Relaxed point defects in BaHfS3 (Pnma)

Each is one defect in a periodic cell, named by the atoms that it adds and removes. Nearby atoms may have rearranged, and its site needn't be the most stable one. Unless it was free, the lattice is the bulk crystal's, which may come from another functional.

One S vacancy (Ba12Hf12S35, charge +2), relaxed in r2SCAN:
59
Lattice="8.7864 3.8643 0 0 11.593 0 0 -3.8643 14.4176" pbc="T T T"
S 2.894 2.813 0.025
S 5.933 4.827 0.047
S 2.895 10.712 0.043
S 5.937 8.703 0.081
S 5.958 12.551 0.078
Hf 1.242 0.97 0.412
Hf 1.441 4.801 0.882
Hf 1.445 8.702 0.885
S 8.65 6.669 1.49
S 8.623 10.623 1.506
S 8.642 14.584 1.486
Ba 5.151 2.949 2.52
Ba 5.15 10.586 2.523
Ba 4.907 6.757 2.552
S 2.485 4.71 3.053
S 2.481 8.809 3.056
S 6.879 4.853 4.204
S 6.877 8.674 4.182
S 6.884 12.553 4.185
Ba 0.621 6.753 4.704
Ba 0.472 -1.002 4.809
Ba 0.471 2.933 4.807
S 4.169 2.871 5.688
S 4.169 6.764 5.723
S 4.172 10.656 5.683
Hf 5.789 0.954 6.37
Hf 5.767 4.832 6.376
Hf 5.795 8.696 6.364
S 1.511 0.967 7.133
S 1.518 8.695 7.148
S 1.515 4.83 7.165
S 7.23 10.617 7.238
S 7.208 2.905 7.263
S 7.207 6.764 7.272
Hf 2.952 2.898 8.058
Hf 2.947 6.765 8.056
Hf 2.951 10.632 8.056
S 4.569 0.961 8.677
S 4.565 4.822 8.681
S 4.569 8.705 8.662
Ba 8.191 12.564 9.625
Ba 8.219 4.829 9.709
Ba 8.232 8.696 9.708
S 1.916 -0.974 10.234
S 1.922 2.891 10.241
S 1.922 6.775 10.243
S 6.308 2.895 11.403
S 6.351 6.752 11.413
S 6.333 10.639 11.385
Ba 3.887 8.691 11.844
Ba 3.803 0.96 11.913
Ba 3.807 4.837 11.911
S 0.149 -2.896 12.769
S 0.212 0.936 12.969
S 0.221 4.85 12.966
Hf 7.285 2.959 13.586
Hf 7.439 6.759 13.555
Hf 7.306 10.566 13.569
S 2.856 2.896 14.413

One Ba vacancy (Ba11Hf12S36, charge -2), relaxed in r2SCAN:
59
Lattice="8.7864 3.8643 0 0 11.593 0 0 -3.8643 14.4176" pbc="T T T"
S 5.945 4.837 0.082
S 5.913 8.681 0.068
S 5.922 12.577 0.06
Hf 1.449 0.967 0.847
Hf 1.474 4.818 0.785
Hf 1.441 8.679 0.839
S 8.616 6.77 1.488
S 8.59 10.627 1.486
S 8.612 14.491 1.492
Ba 4.962 2.909 2.493
Ba 4.958 6.751 2.493
Ba 4.961 10.625 2.486
S 2.469 4.839 3.028
S 2.476 8.697 3.048
S 2.479 0.954 3.056
S 6.866 4.836 4.193
S 6.851 8.693 4.183
S 6.837 12.556 4.178
Ba 0.552 -0.983 4.681
Ba 0.574 2.908 4.672
Ba 0.558 6.763 4.67
S 4.2 2.915 5.708
S 4.21 6.761 5.728
S 4.199 10.615 5.707
Hf 5.779 0.963 6.376
Hf 5.808 4.826 6.373
Hf 5.804 8.696 6.371
S 1.503 0.97 7.09
S 1.522 4.853 7.122
S 1.522 8.676 7.117
S 7.238 2.892 7.26
S 7.244 6.768 7.271
S 7.239 10.625 7.256
Hf 2.94 2.875 8.059
Hf 2.949 6.767 8.05
Hf 2.937 10.654 8.057
S 4.552 0.965 8.653
S 4.561 4.813 8.672
S 4.559 8.714 8.671
Ba 8.21 4.841 9.743
Ba 8.236 8.695 9.745
Ba 8.229 12.557 9.728
S 1.854 -0.932 10.168
S 1.864 2.868 10.177
S 1.978 6.758 10.253
S 6.407 2.87 11.381
S 6.267 6.773 11.416
S 6.41 10.649 11.38
Ba 3.844 4.605 11.896
Ba 3.837 8.926 11.896
S 0.221 -2.894 12.961
S 0.173 0.98 12.962
S 0.19 4.816 12.966
Hf 7.354 2.88 13.57
Hf 7.357 6.756 13.577
Hf 7.349 10.668 13.574
S 2.869 6.759 14.348
S 2.87 -0.977 14.411
S 2.864 2.91 14.414

One Ba vacancy (Ba11Hf12S36, charge -1, atomic moments summing to 0.7 μB), relaxed in r2SCAN:
59
Lattice="8.7864 3.8643 0 0 11.593 0 0 -3.8643 14.4176" pbc="T T T"
S 5.976 4.839 0.108
S 5.924 8.686 0.079
S 5.93 12.578 0.073
Hf 1.458 0.971 0.849
Hf 1.473 4.834 0.79
Hf 1.441 8.677 0.841
S 8.623 6.769 1.475
S 8.596 10.631 1.479
S 8.617 14.499 1.48
Ba 4.954 2.904 2.523
Ba 4.951 6.765 2.525
Ba 4.96 10.624 2.517
S 2.458 4.842 3.023
S 2.457 8.702 3.045
S 2.469 0.952 3.051
S 6.859 4.836 4.188
S 6.852 8.691 4.177
S 6.838 12.558 4.179
Ba 0.544 -0.973 4.701
Ba 0.566 2.908 4.69
Ba 0.548 6.758 4.689
S 4.194 2.915 5.706
S 4.205 6.76 5.729
S 4.192 10.616 5.707
Hf 5.771 0.963 6.378
Hf 5.804 4.823 6.374
Hf 5.8 8.699 6.368
S 1.505 0.972 7.095
S 1.526 4.85 7.126
S 1.528 8.676 7.12
S 7.234 2.888 7.255
S 7.237 6.767 7.266
S 7.235 10.626 7.251
Hf 2.944 2.873 8.06
Hf 2.95 6.764 8.054
Hf 2.939 10.657 8.06
S 4.554 0.964 8.658
S 4.566 4.81 8.674
S 4.562 8.713 8.668
Ba 8.213 4.833 9.724
Ba 8.241 8.699 9.726
Ba 8.238 12.555 9.707
S 1.854 -0.93 10.172
S 1.857 2.862 10.174
S 1.975 6.759 10.259
S 6.404 2.862 11.392
S 6.271 6.769 11.419
S 6.405 10.654 11.39
Ba 3.832 4.601 11.866
Ba 3.828 8.923 11.866
S 0.22 -2.9 12.962
S 0.179 0.985 12.959
S 0.196 4.808 12.962
Hf 7.374 2.896 13.56
Hf 7.356 6.757 13.572
Hf 7.367 10.642 13.56
S 2.864 6.754 14.338
S 2.866 -0.971 14.396
S 2.871 2.907 14.399

One Hf vacancy (Ba12Hf11S36, charge -4), relaxed in r2SCAN:
59
Lattice="8.7864 3.8643 0 0 11.593 0 0 -3.8643 14.4176" pbc="T T T"
S 5.938 8.68 0.002
S 5.882 12.518 0.037
S 6.02 4.855 0.075
Hf 1.465 4.773 0.795
Hf 1.432 8.753 0.786
S 8.594 10.616 1.43
S 8.537 6.958 1.487
S 8.497 14.275 1.495
Ba 4.863 2.857 2.438
Ba 5.023 6.78 2.408
Ba 4.807 10.653 2.449
S 2.509 4.895 3.034
S 2.477 8.63 3.03
S 2.605 0.969 3.241
S 6.845 4.825 4.183
S 6.815 8.715 4.218
S 6.834 12.541 4.212
Ba 0.653 -0.925 4.521
Ba 0.66 2.864 4.511
Ba 0.525 6.756 4.62
S 4.226 6.757 5.742
S 4.232 2.92 5.76
S 4.219 10.612 5.779
Hf 5.823 0.97 6.377
Hf 5.844 4.829 6.374
Hf 5.808 8.686 6.398
S 1.516 0.968 7.144
S 1.513 4.833 7.11
S 1.51 8.697 7.119
S 7.271 2.898 7.288
S 7.275 6.76 7.286
S 7.256 10.626 7.303
Hf 2.938 2.904 8.02
Hf 2.943 6.772 8.036
Hf 2.94 10.623 8.043
S 4.553 0.969 8.687
S 4.552 4.84 8.677
S 4.54 8.683 8.714
Ba 8.202 4.839 9.774
Ba 8.152 8.699 9.783
Ba 8.158 12.549 9.816
S 1.91 -0.961 10.223
S 1.909 2.911 10.202
S 1.9 6.746 10.203
S 6.357 2.92 11.414
S 6.269 6.779 11.376
S 6.274 10.585 11.458
Ba 3.891 1.006 11.948
Ba 3.854 4.807 11.938
Ba 3.619 8.694 12.186
S 0.211 -2.929 12.874
S 0.204 1 12.89
S 0.164 4.801 12.891
Hf 7.554 2.847 13.637
Hf 7.317 6.754 13.62
Hf 7.502 10.676 13.655
S 2.959 -0.732 14.289
S 2.861 2.903 14.33
S 2.908 6.542 14.294

One Hf vacancy (Ba12Hf11S36, charge -3, atomic moments summing to 0.6 μB), loosely relaxed in r2SCAN:
59
Lattice="8.7864 3.8643 0 0 11.593 0 0 -3.8643 14.4176" pbc="T T T"
S 5.97 8.676 0.03
S 5.918 12.537 0.049
S 6.037 4.849 0.082
Hf 1.481 4.775 0.819
Hf 1.455 8.754 0.82
S 8.565 6.92 1.512
S 8.609 10.629 1.461
S 8.537 14.319 1.507
Ba 4.95 2.904 2.393
Ba 5.002 6.781 2.414
Ba 4.908 10.605 2.394
S 2.516 0.979 3.123
S 2.517 4.862 3.062
S 2.496 8.667 3.064
S 6.837 4.83 4.171
S 6.81 8.724 4.198
S 6.805 12.535 4.188
Ba 0.543 -0.984 4.569
Ba 0.544 2.923 4.569
Ba 0.543 6.762 4.617
S 4.202 2.896 5.72
S 4.206 6.761 5.734
S 4.188 10.634 5.732
Hf 5.814 0.964 6.37
Hf 5.82 4.83 6.357
Hf 5.794 8.694 6.374
S 1.5 0.97 7.103
S 1.498 4.833 7.11
S 1.496 8.692 7.123
S 7.249 2.896 7.268
S 7.248 6.764 7.272
S 7.24 10.625 7.285
Hf 2.922 2.901 8.022
Hf 2.935 6.768 8.043
Hf 2.924 10.627 8.042
S 4.543 0.969 8.671
S 4.552 4.823 8.658
S 4.538 8.698 8.68
Ba 8.185 4.829 9.776
Ba 8.162 8.708 9.786
Ba 8.16 12.546 9.821
S 1.908 -0.958 10.219
S 1.905 2.897 10.203
S 1.911 6.747 10.217
S 6.356 2.918 11.43
S 6.282 6.781 11.403
S 6.281 10.584 11.454
Ba 3.897 0.989 11.962
Ba 3.86 4.806 11.955
Ba 3.641 8.69 12.189
S 0.233 -2.922 12.887
S 0.223 0.997 12.904
S 0.192 4.797 12.911
Hf 7.569 2.837 13.636
Hf 7.351 6.758 13.626
Hf 7.514 10.683 13.637
S 2.958 -0.757 14.333
S 2.931 6.554 14.323
S 2.882 2.892 14.353

One interstitial S atom (Ba12Hf12S37, charge -2), loosely relaxed in r2SCAN:
61
Lattice="8.7864 3.8643 0 0 11.593 0 0 -3.8643 14.4176" pbc="T T T"
S 5.951 4.827 0.11
S 5.962 12.563 0.104
Hf 1.64 0.924 0.738
Hf 1.649 8.742 0.712
Hf 1.13 4.84 0.925
S 7.453 8.692 1.268
S 8.748 14.488 1.429
S 8.76 6.367 1.51
S 8.763 11.023 1.504
Ba 4.954 2.914 2.451
Ba 4.941 6.777 2.454
Ba 5.079 10.585 2.506
S 2.624 0.909 2.997
S 2.414 4.834 3.027
S 2.606 8.746 2.988
S 6.862 4.824 4.177
S 6.88 12.583 4.201
S 6.935 8.68 4.333
Ba 0.612 2.85 4.646
Ba 0.624 10.629 4.589
Ba 0.606 6.804 4.652
S 4.222 2.893 5.702
S 4.228 6.777 5.715
S 4.245 10.623 5.742
Hf 5.839 0.967 6.382
Hf 5.839 4.829 6.356
Hf 5.83 8.701 6.44
S 1.518 0.941 7.092
S 1.505 4.833 7.096
S 1.524 8.725 7.1
S 7.263 2.906 7.262
S 7.252 6.73 7.309
S 7.263 10.651 7.32
Hf 2.934 2.88 7.981
Hf 2.927 6.775 7.986
Hf 2.955 10.644 8.043
S 4.532 4.822 8.625
S 4.557 0.985 8.672
S 4.551 8.685 8.7
Ba 8.188 1.006 9.787
Ba 8.125 4.807 9.802
Ba 8.183 8.687 9.782
S 1.864 2.832 10.138
S 1.942 -0.948 10.217
S 1.884 6.818 10.154
S 6.342 2.862 11.441
S 6.352 6.777 11.432
S 6.341 10.652 11.424
Ba 3.7 4.805 11.642
Ba 3.926 8.718 11.893
Ba 3.854 0.991 12.004
S 0.196 -2.884 12.931
S 0.218 0.956 12.915
S 0.197 4.812 12.921
Hf 7.497 10.634 13.599
Hf 7.308 3.026 13.805
Hf 7.297 6.61 13.797
S 5.451 4.801 13.968
S 2.988 6.783 14.185
S 2.888 -0.936 14.342
S 2.828 2.829 14.345

One interstitial S atom (Ba12Hf12S37, charge -1, atomic moments summing to 0.7 μB), relaxed in r2SCAN:
61
Lattice="8.7864 3.8643 0 0 11.593 0 0 -3.8643 14.4176" pbc="T T T"
S 5.952 4.838 0.107
S 5.959 12.56 0.095
Hf 1.617 8.737 0.747
Hf 1.627 0.913 0.767
Hf 1.141 4.826 0.895
S 7.248 8.641 1.16
S 8.732 14.489 1.438
S 8.779 6.428 1.521
S 8.753 10.95 1.514
Ba 4.947 2.915 2.468
Ba 4.909 6.739 2.511
Ba 5.068 10.62 2.553
S 2.61 0.911 3.009
S 2.393 4.827 3.008
S 2.596 8.747 2.994
S 6.87 4.825 4.176
S 6.886 12.59 4.198
S 6.938 8.68 4.305
Ba 0.616 -0.965 4.622
Ba 0.617 2.854 4.675
Ba 0.609 6.801 4.677
S 4.221 2.897 5.708
S 4.23 6.778 5.719
S 4.246 10.622 5.743
Hf 5.842 0.969 6.378
Hf 5.843 4.829 6.354
Hf 5.84 8.699 6.428
S 1.529 0.945 7.114
S 1.517 4.837 7.116
S 1.535 8.72 7.12
S 7.269 2.907 7.26
S 7.263 6.735 7.297
S 7.272 10.649 7.305
Hf 2.951 2.884 7.993
Hf 2.946 6.776 7.999
Hf 2.969 10.64 8.051
S 4.555 4.826 8.638
S 4.573 0.984 8.677
S 4.571 8.688 8.7
Ba 8.2 1 9.765
Ba 8.16 4.81 9.765
Ba 8.198 8.697 9.756
S 1.942 -0.953 10.224
S 1.877 2.844 10.157
S 1.9 6.813 10.173
S 6.336 2.865 11.428
S 6.354 6.787 11.409
S 6.344 10.649 11.429
Ba 3.707 4.806 11.648
Ba 3.908 8.721 11.886
Ba 3.84 0.98 11.984
S 0.194 -2.882 12.937
S 0.205 0.961 12.908
S 0.194 4.814 12.923
Hf 7.475 10.632 13.597
Hf 7.335 2.953 13.727
Hf 7.327 6.691 13.711
S 5.515 4.846 14.014
S 2.984 6.768 14.203
S 2.878 -0.939 14.342
S 2.83 2.843 14.342

One interstitial Ba atom (Ba13Hf12S36, charge +2), loosely relaxed in r2SCAN:
61
Lattice="8.7864 3.8643 0 0 11.593 0 0 -3.8643 14.4176" pbc="T T T"
S 5.927 4.843 0.017
S 5.924 12.538 0.043
Hf 1.546 4.718 0.542
Hf 1.512 0.811 0.692
Hf 1.362 8.695 0.726
S 8.782 6.556 1.16
S 8.63 10.628 1.357
S 8.617 14.482 1.417
Ba 7.182 8.348 2.403
Ba 5.078 2.906 2.527
Ba 4.378 6.506 2.523
Ba 4.711 10.769 2.544
S 2.431 1.007 2.931
S 2.167 4.708 2.925
S 2.419 8.75 2.937
S 6.822 5.082 4.104
S 6.867 12.515 4.163
Ba 0.477 -0.901 4.654
Ba 0.767 6.922 4.867
Ba 0.764 2.838 4.957
S 7.378 8.84 5.015
S 4.189 2.951 5.713
S 4.189 6.873 5.746
S 4.216 10.622 5.753
Hf 5.842 0.993 6.387
Hf 5.835 4.894 6.369
Hf 5.703 8.756 6.646
S 1.555 0.952 7.206
S 7.261 2.961 7.185
S 1.548 4.891 7.211
S 1.559 8.765 7.226
S 7.193 6.7 7.408
S 7.185 10.794 7.461
Hf 3.023 2.939 8.094
Hf 2.958 6.774 8.119
Hf 2.962 10.684 8.106
S 4.585 1.033 8.688
S 4.59 4.856 8.68
S 4.587 8.722 8.84
Ba 8.253 4.825 9.691
Ba 8.241 8.719 9.713
Ba 8.266 12.607 9.704
S 1.921 2.903 10.231
S 1.959 -0.95 10.283
S 1.923 6.783 10.272
S 6.303 2.894 11.26
S 6.312 6.757 11.318
S 6.315 10.629 11.351
Ba 3.881 0.968 11.805
Ba 3.82 4.822 11.796
Ba 3.861 8.678 11.882
S 0.196 -2.981 12.831
S 0.152 0.942 12.85
S 0.166 4.82 12.872
Hf 7.356 2.787 13.387
Hf 7.317 6.777 13.476
Hf 7.323 10.609 13.509
S 2.98 -1.016 14.256
S 2.836 2.871 14.251
S 5.824 4.787 14.293
S 2.918 6.673 14.273

One interstitial Ba atom (Ba13Hf12S36, charge +1, atomic moments summing to 0.5 μB), loosely relaxed in r2SCAN:
61
Lattice="8.7864 3.8643 0 0 11.593 0 0 -3.8643 14.4176" pbc="T T T"
S 5.911 4.821 0.027
S 5.929 12.547 0.036
Hf 1.508 4.752 0.58
Hf 1.467 0.892 0.685
Hf 1.415 8.744 0.693
S 8.697 6.596 1.253
S 8.68 10.717 1.318
S 8.611 14.492 1.396
Ba 4.511 6.565 2.416
Ba 7.211 8.595 2.425
Ba 5.046 2.885 2.519
Ba 4.64 10.814 2.466
S 2.401 1.01 2.936
S 2.258 4.748 2.932
S 2.448 8.746 2.913
S 6.824 5.016 4.126
S 6.857 12.448 4.155
Ba 0.452 -0.941 4.619
Ba 0.811 2.789 4.912
Ba 0.839 6.916 4.853
S 7.468 8.754 5.091
S 4.188 2.919 5.722
S 4.205 6.848 5.741
S 4.228 10.581 5.745
Hf 5.839 0.955 6.384
Hf 5.841 4.867 6.373
Hf 5.718 8.721 6.64
S 1.54 0.924 7.198
S 7.259 2.92 7.188
S 1.552 4.863 7.204
S 1.553 8.743 7.226
S 7.189 6.653 7.439
S 7.181 10.772 7.469
Hf 3.008 2.912 8.098
Hf 2.958 6.752 8.116
Hf 2.955 10.667 8.095
S 4.576 1.007 8.689
S 4.577 4.826 8.687
S 4.584 8.7 8.828
Ba 8.239 4.804 9.714
Ba 8.233 8.709 9.713
Ba 8.243 12.599 9.721
S 1.905 2.886 10.233
S 1.948 -0.962 10.269
S 1.921 6.783 10.266
S 6.285 2.891 11.299
S 6.303 6.756 11.322
S 6.313 10.632 11.346
Ba 3.857 0.956 11.844
Ba 3.812 4.813 11.811
Ba 3.862 8.701 11.893
S 0.178 -2.936 12.842
S 0.146 0.938 12.861
S 0.172 4.837 12.851
Hf 7.329 2.818 13.445
Hf 7.335 6.807 13.473
Hf 7.324 10.623 13.516
S 2.849 2.886 14.22
S 2.897 6.736 14.233
S 2.947 -1.002 14.26
S 5.815 4.812 14.318

One interstitial Hf atom (Ba12Hf13S36, charge +4), loosely relaxed in r2SCAN:
61
Lattice="8.7864 3.8643 0 0 11.593 0 0 -3.8643 14.4176" pbc="T T T"
S 5.955 4.831 0.039
S 5.981 12.559 0.059
S 5.904 8.695 0.235
Hf 1.77 4.799 0.579
Hf 1.519 0.847 0.768
Hf 1.519 8.825 0.773
S 8.709 6.698 1.413
S 8.717 10.683 1.431
S 8.664 14.494 1.421
Hf 7.59 8.691 1.885
Ba 5.041 2.901 2.543
Ba 4.67 6.62 2.615
Ba 4.712 10.766 2.634
S 2.299 4.768 2.936
S 2.393 1.038 2.982
S 2.413 8.705 2.992
S 6.862 4.901 4.137
S 6.82 8.686 4.084
S 6.877 12.502 4.14
Ba 0.509 -0.96 4.703
Ba 0.648 2.854 4.848
Ba 0.654 6.808 4.828
S 4.192 2.9 5.685
S 4.177 6.788 5.723
S 4.19 10.607 5.721
Hf 5.817 0.969 6.324
Hf 5.815 4.824 6.325
Hf 5.703 8.7 6.554
S 1.545 0.959 7.157
S 7.241 2.905 7.209
S 1.549 4.829 7.163
S 7.237 6.793 7.205
S 1.541 8.709 7.166
S 7.245 10.592 7.202
Hf 2.932 10.661 8.048
Hf 3.029 2.893 8.053
Hf 2.946 6.734 8.054
S 4.617 0.958 8.652
S 4.603 4.839 8.661
S 4.596 8.693 8.714
Ba 8.25 4.838 9.647
Ba 8.22 12.566 9.631
Ba 8.262 8.687 9.662
S 1.924 -0.962 10.234
S 1.938 2.873 10.212
S 1.913 6.784 10.229
S 6.321 2.943 11.366
S 6.321 6.728 11.375
S 6.369 10.614 11.352
Ba 3.902 0.956 11.757
Ba 3.778 4.831 11.763
Ba 3.866 8.695 11.818
S 0.233 -2.915 12.894
S 0.246 4.844 12.899
S 0.146 0.962 13.007
Hf 7.406 2.74 13.437
Hf 7.414 6.92 13.442
Hf 7.337 10.633 13.53
S 2.965 -1.04 14.277
S 2.945 2.949 14.285
S 2.983 6.761 14.315

One interstitial Hf atom (Ba12Hf13S36, charge +3, atomic moments summing to 0.7 μB), loosely relaxed in r2SCAN:
61
Lattice="8.7864 3.8643 0 0 11.593 0 0 -3.8643 14.4176" pbc="T T T"
S 5.94 4.816 0.031
S 5.955 12.573 0.038
S 5.957 8.694 0.205
Hf 1.65 4.794 0.644
Hf 1.537 0.891 0.767
Hf 1.531 8.787 0.775
S 8.646 6.564 1.431
S 8.668 14.495 1.391
S 8.636 10.824 1.454
Hf 7.691 8.69 1.86
Ba 5.01 2.899 2.527
Ba 4.701 6.658 2.573
Ba 4.767 10.722 2.598
S 2.428 1.017 2.993
S 2.282 4.79 2.985
S 2.435 8.71 3.003
S 6.848 4.882 4.14
S 6.889 8.681 4.097
S 6.867 12.523 4.145
Ba 0.513 -0.958 4.675
Ba 0.645 2.837 4.836
Ba 0.648 6.824 4.818
S 4.191 2.901 5.692
S 4.191 6.786 5.716
S 4.203 10.608 5.716
Hf 5.815 0.973 6.326
Hf 5.817 4.819 6.327
Hf 5.731 8.699 6.519
S 1.546 0.956 7.154
S 7.249 2.904 7.211
S 1.547 4.828 7.155
S 7.24 6.782 7.215
S 1.546 8.71 7.162
S 7.245 10.602 7.208
Hf 2.949 6.733 8.047
Hf 2.939 10.66 8.044
Hf 3.02 2.894 8.056
S 4.611 0.961 8.657
S 4.601 4.836 8.66
S 4.6 8.691 8.693
Ba 8.22 12.563 9.643
Ba 8.249 4.831 9.66
Ba 8.258 8.697 9.667
S 1.929 -0.97 10.226
S 1.933 2.877 10.212
S 1.927 6.788 10.224
S 6.362 10.621 11.34
S 6.31 2.931 11.365
S 6.316 6.734 11.373
Ba 3.871 0.948 11.825
Ba 3.783 4.825 11.787
Ba 3.871 8.71 11.835
S 0.232 -2.918 12.884
S 0.243 4.849 12.887
S 0.133 0.965 13.001
Hf 7.402 2.734 13.449
Hf 7.409 6.93 13.457
Hf 7.345 10.632 13.531
S 2.959 -1.037 14.288
S 2.932 2.95 14.29
S 2.976 6.758 14.301

S in place of one Ba atom (Ba11Hf12S37, charge +2), loosely relaxed in r2SCAN:
60
Lattice="8.7864 3.8643 0 0 11.593 0 0 -3.8643 14.4176" pbc="T T T"
S 5.801 4.824 0.026
S 5.816 8.652 0.023
S 5.838 12.59 0.024
Hf 1.399 4.851 0.755
Hf 1.357 8.633 0.831
Hf 1.448 0.979 0.851
S 8.505 10.611 1.441
S 8.519 6.753 1.538
S 8.524 14.498 1.542
Ba 4.852 2.894 2.548
Ba 4.855 6.756 2.546
Ba 4.919 10.624 2.484
S 2.384 4.808 2.989
S 2.401 8.717 3.018
S 2.43 0.952 3.058
S 6.904 12.566 4.138
S 6.819 4.81 4.184
S 6.825 8.7 4.174
Ba 0.596 -0.935 4.728
Ba 0.53 2.882 4.712
Ba 0.579 6.736 4.653
S 4.229 6.753 5.755
S 4.274 10.705 5.834
S 4.263 2.822 5.859
Hf 5.984 0.967 6.304
Hf 5.84 4.816 6.376
Hf 5.838 8.691 6.364
S 1.548 4.865 7.146
S 1.608 8.674 7.122
S 1.649 0.975 7.195
S 7.334 2.894 7.28
S 7.282 6.756 7.268
S 7.324 10.628 7.269
Hf 2.886 3.026 8.091
Hf 3.065 6.753 8.092
Hf 2.94 10.533 8.085
S 4.61 4.819 8.731
S 4.621 8.698 8.725
S 4.644 0.988 8.875
Ba 8.477 12.565 9.614
Ba 8.288 4.846 9.672
Ba 8.254 8.678 9.687
S 1.943 -0.898 10.238
S 1.886 2.866 10.243
S 1.96 6.746 10.247
S 5.07 0.973 10.988
S 6.215 2.69 11.283
S 6.209 10.837 11.281
S 6.236 6.76 11.36
Ba 3.693 4.717 11.943
Ba 3.7 8.811 11.953
S 0.025 0.882 12.907
S 0.048 4.894 12.913
S 0.095 -2.902 12.968
Hf 7.265 6.743 13.532
Hf 7.351 2.856 13.829
Hf 7.351 10.67 13.829
S 2.783 -0.979 14.396
S 2.761 2.899 14.357
S 2.774 6.757 14.363

S in place of one Ba atom (Ba11Hf12S37, charge +4), loosely relaxed in r2SCAN:
60
Lattice="8.7864 3.8643 0 0 11.593 0 0 -3.8643 14.4176" pbc="T T T"
S 5.803 8.636 0.006
Hf 1.379 4.845 0.781
Hf 1.446 0.979 0.861
Hf 1.353 8.634 0.853
S 8.486 10.616 1.445
S 8.499 6.744 1.544
S 8.519 14.505 1.519
Ba 4.915 10.623 2.442
Ba 4.852 2.901 2.496
Ba 4.825 6.753 2.536
S 2.371 4.799 3.006
S 2.403 8.71 3.03
S 2.434 0.966 3.055
S 6.931 12.556 4.115
S 6.781 4.82 4.183
S 6.795 8.707 4.196
Ba 0.585 -0.944 4.674
Ba 0.504 2.895 4.688
Ba 0.615 6.73 4.686
S 4.274 2.797 5.841
S 4.177 6.764 5.813
S 4.297 10.726 5.809
Hf 5.812 4.838 6.342
Hf 6.075 12.554 6.288
Hf 5.842 8.683 6.368
S 1.63 0.968 7.106
S 7.349 2.926 7.243
S 1.624 8.745 7.231
S 1.559 4.765 7.312
S 7.25 6.762 7.281
S 7.368 10.619 7.286
Hf 3.035 10.626 7.929
Hf 2.982 2.891 7.962
Hf 3.071 6.753 8.17
S 4.807 0.977 8.781
S 4.568 4.749 8.784
S 4.581 8.77 8.781
Ba 7.882 4.868 9.68
Ba 8.16 8.665 9.715
Ba 8.493 12.66 9.663
S 2.094 -0.116 10.243
S 2.088 1.994 10.279
S 1.922 6.756 10.293
S 5.121 0.942 10.936
S 6.194 2.674 11.311
S 6.268 10.836 11.251
S 6.134 6.801 11.396
Ba 3.649 4.668 12.006
Ba 3.695 8.884 12.011
S 0.124 -2.869 12.936
S 8.782 4.747 12.895
S 0.072 4.854 12.885
Hf 7.261 6.734 13.547
Hf 7.348 2.845 13.839
Hf 7.381 10.683 13.801
S 2.772 6.763 14.349
S 2.767 -0.962 14.402
S 5.804 0.943 14.402
S 2.745 2.886 14.375
S 5.857 8.757 14.409

S in place of one Ba atom (Ba11Hf12S37, charge -2), loosely relaxed in r2SCAN:
60
Lattice="8.7864 3.8643 0 0 11.593 0 0 -3.8643 14.4176" pbc="T T T"
S 5.965 4.848 0.109
S 5.874 8.705 0.065
S 5.887 12.598 0.06
S 3.062 2.631 0.41
Hf 1.579 4.789 0.591
Hf 1.411 8.624 0.839
Hf 1.29 0.78 0.87
S 8.658 6.795 1.396
S 8.604 10.587 1.438
S 8.507 14.437 1.536
Ba 4.949 6.781 2.481
Ba 4.945 10.639 2.466
Ba 5.175 2.947 2.626
S 2.521 4.863 2.921
S 2.492 0.981 2.995
S 2.459 8.718 3.044
S 6.944 4.907 4.225
S 6.86 8.707 4.163
S 6.895 12.52 4.21
Ba 0.642 2.964 4.606
Ba 0.606 6.74 4.622
Ba 0.588 -0.965 4.708
S 4.236 2.933 5.701
S 4.231 6.765 5.712
S 4.214 10.64 5.679
Hf 5.823 8.711 6.347
Hf 5.802 0.968 6.391
Hf 5.837 4.852 6.387
S 1.52 1.005 7.054
S 1.536 4.859 7.104
S 1.533 8.672 7.082
S 7.257 2.905 7.265
S 7.259 6.801 7.267
S 7.254 10.626 7.252
Hf 2.945 2.889 8.047
Hf 2.953 6.78 8.023
Hf 2.947 10.668 8.017
S 4.553 0.972 8.648
S 4.555 8.731 8.646
S 4.574 4.828 8.662
Ba 8.184 4.859 9.733
Ba 8.227 8.698 9.746
Ba 8.218 12.555 9.707
S 1.806 -0.947 10.078
S 1.869 2.871 10.164
S 1.963 6.753 10.221
S 6.39 2.861 11.365
S 6.225 6.8 11.39
S 6.372 10.664 11.354
Ba 3.785 8.874 11.843
Ba 3.847 4.619 11.87
S 0.044 1.056 12.903
S 0.232 -2.884 12.965
S 0.149 4.84 12.956
S 2.941 -0.042 13.147
Hf 7.291 10.651 13.534
Hf 7.326 2.912 13.568
Hf 7.306 6.79 13.566
S 2.799 6.725 14.347
S 2.886 3.022 14.4
